Monoclinic Li4MgCdCo2N4 from first principles

This crystal was built from Li2MgZnN2 (R3m; itself a constructed crystal) by replacing Zn by Co, then replacing 50% of the Mg by Cd in an ordered pattern.

Method
The geometry is from r2SCAN (our DFT code, 500 eV cutoff) under symmetry constraints. Values from the hybrid HSE06 (our DFT code) follow a separate relaxation.

Computing times, on virtual CPUs of a shared AMD EPYC server
Method | k-points | One run
r2SCAN (our DFT code) | 9×5×5 | 3.9 min on 1 CPU
r2SCAN+rVV10 (our DFT code) | 9×5×5 | 2.2 min on 1 CPU
HSE06 (our DFT code) | 9×5×5 | 2.5 min on 8 CPUs
PBEsol+DMFT (w2dynamics) | 10×6×6 | not given
One run is the wall time to compute the 12-atom cell from scratch, at fixed geometry with those k-points, plus any analysis of its bands, orbitals and charges, which differs between methods. DMFT's k-points and times are for primitive cells, which can have fewer atoms, and one run covers its bands and all the iterations of its loop.

Bulk Li4MgCdCo2N4 was computed with parallel spins. At its relaxed geometry under PBEsol, the lower of two antiparallel starts ends about 50 meV per magnetic atom lower, so the moment, gap and stability given are not the ground state's. That test may not hold for r2SCAN, which finds much larger moments.

Properties
Property | Method and value
Band gap (eV) | r2SCAN gives 0.41, HSE06 gives 1.56
Formation energy (eV/atom) | r2SCAN gives −0.233, HSE06 gives −0.292
Spin moment per atom (μB) | r2SCAN gives 0.50, HSE06 gives 0.50
Volume per atom (Å³) | r2SCAN gives 10.31, HSE06 gives 10.36

In r2SCAN the valence edge is mainly N p and Co d. Local-orbital LDA in the program SIESTA disagrees on the spin moment per atom, giving 0.28 μB. SOGGA in the program VASP disagrees on the formation energy, giving −0.097 eV/atom. AM05 in the program VASP has no result, as its relaxation didn't settle in 14 steps. r2SCAN-L in the program VASP has no result, as it failed a test of convergence. Dynamical mean-field theory (PBEsol+DMFT in w2dynamics; U = 8.1 eV and J = 0.88 eV on Co d; a static U of 6 eV on N p) describes the paramagnet at 600 K. Such results depend on U and J, and a gap is typically 0.6 eV off. The paramagnet is an insulator, whose gap is set by a wide band with few states. It has a gap of about 1.7 eV and unscreened d moments of up to 2.8 μB.

Stability
At 0 K, PBEsol in our DFT code finds it unstable against strain.

Structure
data_Li4MgCdCo2N4
_symmetry_space_group_name_H-M 'Pm'
_symmetry_Int_Tables_number 6
_cell_length_a 6.094
_cell_length_b 3.506
_cell_length_c 6.132
_cell_angle_alpha 90
_cell_angle_beta 109.22
_cell_angle_gamma 90
loop_
_atom_site_label
_atom_site_fract_x
_atom_site_fract_y
_atom_site_fract_z
Li1 0.0017 0 0.0154
Li2 0.5074 0.5 0.0139
Li3 0.9872 0.5 0.4621
Li4 0.4907 0 0.4736
N1 0.8684 0.5 0.1081
N2 0.3774 0 0.1298
N3 0.8478 0 0.5919
N4 0.3803 0.5 0.5829
Cd1 0.2415 0 0.7353
Mg1 0.745 0.5 0.7294
Co1 0.744 0 0.2402
Co2 0.2493 0.5 0.2392